Relaxed surfaces of Mg2AuPd3 (P21/m)

Miller indices refer to the conventional cell with roughly a = 5.5 Å, b = 4.2 Å, c = 8.1 Å, beta = 90.3°. A slab's termination, or an adsorbate's site, needn't be the most stable one. Unless it was free, the lattice is the bulk crystal's, which may come from another functional.

A (210) slab with CO added as an adsorbate (Au8CMg16OPd24), relaxed in RPBE with the first 24 atoms held:
50
Lattice="8.4147 0 0 -0.2496 10.1736 0 0 0 21.809" pbc="T T F"
Au 1.779 7.281 5.949
Mg 0.568 9.869 5.902
Pd 2.145 2.205 6.009
Mg 3.292 4.714 5.956
Pd 0.51 4.649 6.105
Pd 3.31 9.708 6.144
Mg 4.947 1.901 6.255
Pd 7.71 1.989 6.31
Mg 7.361 6.939 6.338
Pd 4.634 7.082 6.322
Au 6.183 9.566 6.299
Pd 6.055 4.453 6.388
Au 2.042 0.605 8.292
Pd 3.571 3.122 8.326
Mg 0.808 3.161 8.278
Pd 2.123 5.694 8.255
Pd 0.466 8.211 8.356
Mg 3.245 8.196 8.37
Pd 4.893 0.416 8.631
Mg 4.915 5.483 8.622
Pd 7.684 5.501 8.64
Mg 7.623 0.356 8.69
Au 6.383 2.9 8.705
Pd 6.064 7.986 8.681
Au 2.047 4.166 10.592
Mg 0.795 6.711 10.615
Pd 2.104 9.254 10.623
Pd 0.732 1.57 10.655
Mg 3.505 1.586 10.674
Pd 3.538 6.649 10.678
Mg 4.925 9.039 10.93
Pd 7.691 9.019 10.943
Pd 6.286 1.375 11.048
Mg 7.61 3.899 11.013
Pd 4.864 3.963 11.029
Au 6.387 6.416 11.066
Pd 2.358 2.627 12.898
Mg 1.047 0.136 12.962
Pd 0.679 5.097 12.957
Au 1.955 7.695 13.004
Pd 3.524 10.171 12.974
Mg 3.414 5.196 13.055
Pd 7.914 2.414 13.173
Pd 4.82 7.574 13.152
Mg 5.111 2.353 13.34
Mg 7.589 7.418 13.392
Au 6.377 9.975 13.352
Pd 6.197 4.917 13.477
C 6.287 4.725 15.377
O 6.372 4.632 16.528
